Relaxed point defects in Co5Al3 (Cmmm)

Each is one defect in a periodic cell, named by the atoms that it adds and removes. Nearby atoms may have rearranged, and its site needn't be the most stable one. Unless it was free, the lattice is the bulk crystal's, which may come from another functional.

One Co vacancy (Al24Co39, net moment 45.1 μB), relaxed in r2SCAN:
63
Lattice="5.6716 -8.0224 0 5.6716 8.0224 0 -5.6716 0 8.03" pbc="T T T"
Co 4.261 -6.016 0.006
Co 2.84 -4.012 0.003
Al 5.666 -4.01 0.005
Co 4.243 -1.993 0.008
Co 7.09 -2.009 0.002
Co 0.031 0 0.032
Al 2.798 0 0.041
Co 4.243 1.993 0.008
Co 7.09 2.009 0.002
Co 2.84 4.012 0.003
Al 5.666 4.01 0.005
Co 4.261 6.016 0.006
Al 2.837 -6.018 2.008
Co 1.465 -3.98 2.008
Co 4.21 -4.015 2.008
Al 2.828 -1.96 2.008
Al 5.679 -2.027 2.008
Al 0.048 -1.93 2.008
Co -1.394 0 2.008
Co 4.352 0 2.008
Co 7.053 0 2.008
Al 0.048 1.93 2.008
Al 2.828 1.96 2.008
Al 5.679 2.027 2.008
Co 1.465 3.98 2.008
Co 4.21 4.015 2.008
Al 2.837 6.018 2.008
Co 1.419 -6.013 4.013
Co 2.84 -4.012 4.012
Al 5.666 -4.01 4.01
Co -1.411 -2.006 4.009
Co 1.417 -2.022 4.042
Co 4.243 -1.993 4.007
Al -2.828 0 4.021
Co 0.031 0 3.983
Al 2.798 0 3.974
Co 5.678 0 4.025
Co -1.411 2.006 4.009
Co 1.417 2.022 4.042
Co 4.243 1.993 4.007
Co 2.84 4.012 4.012
Al 5.666 4.01 4.01
Co 1.419 6.013 4.013
Co 1.463 -4.011 6.023
Co 4.206 -4.011 6.023
Al -2.828 -1.99 6.015
Al -0.005 -2.013 6.028
Al 2.844 -1.99 6.03
Al 5.667 -2.013 6.017
Co -1.366 0 6.022
Co 1.382 0 6.017
Co 4.305 0 6.023
Co 7.054 0 6.028
Al -2.828 1.99 6.015
Al -0.005 2.013 6.028
Al 2.844 1.99 6.03
Al 5.667 2.013 6.017
Co 1.463 4.011 6.023
Co 4.206 4.011 6.023
Co 1.417 -6 8.003
Co 0.007 0 8.02
Al 2.843 0 8.024
Co 1.417 6 8.003

One Al vacancy (Al23Co40, net moment 50.4 μB), relaxed in r2SCAN:
63
Lattice="5.6716 -8.0224 0 5.6716 8.0224 0 -5.6716 0 8.03" pbc="T T T"
Co 4.269 -6.015 0.007
Co 2.847 -4.01 0.003
Al 5.679 -4.016 0.005
Co 4.24 -1.973 0.003
Co 7.097 -2.013 0
Co 0.004 0 0.03
Co 2.819 0 0.03
Co 4.24 1.973 0.003
Co 7.097 2.013 0
Co 2.847 4.01 0.003
Al 5.679 4.016 0.005
Co 4.269 6.015 0.007
Al 2.842 -6.014 2.009
Co 1.471 -3.974 2.007
Co 4.212 -4.006 2.006
Al 5.687 -2.03 2.007
Al 0.045 -1.937 2.017
Al 2.817 -1.938 2.005
Co -1.39 0 2.008
Co 4.324 0 1.969
Co 7.058 0 2.009
Al 0.045 1.937 2.017
Al 2.817 1.938 2.005
Al 5.687 2.03 2.007
Co 1.471 3.974 2.007
Co 4.212 4.006 2.006
Al 2.842 6.014 2.009
Co 1.423 -6.012 4.011
Co 2.845 -4.008 4.011
Al 5.67 -4.01 4.01
Co -1.41 -2.007 4.013
Co 1.42 -2.019 4.043
Co 4.246 -1.989 4.002
Al -2.825 0 4.015
Co 0.029 0 3.994
Al 2.802 0 3.99
Co 5.683 0 4.015
Co -1.41 2.008 4.013
Co 1.42 2.019 4.043
Co 4.246 1.99 4.002
Co 2.845 4.008 4.011
Al 5.67 4.01 4.01
Co 1.423 6.012 4.011
Al 0.003 -6.007 6.011
Co 1.466 -4.011 6.023
Co 4.215 -4.009 6.024
Al -2.827 -2.002 6.008
Al 0.001 -2.015 6.024
Al 2.849 -1.992 6.026
Co 1.378 0 6.022
Co 4.319 0 6.026
Al -2.827 2.002 6.008
Al 0.001 2.015 6.024
Al 2.849 1.992 6.026
Co 1.466 4.011 6.023
Co 4.215 4.009 6.024
Al 0.003 6.007 6.011
Co -4.268 0 6.052
Co -1.4 0 6.07
Co -4.222 -1.97 8.009
Co 0.039 0 8.022
Al 2.845 0 8.025
Co -4.222 1.97 8.009
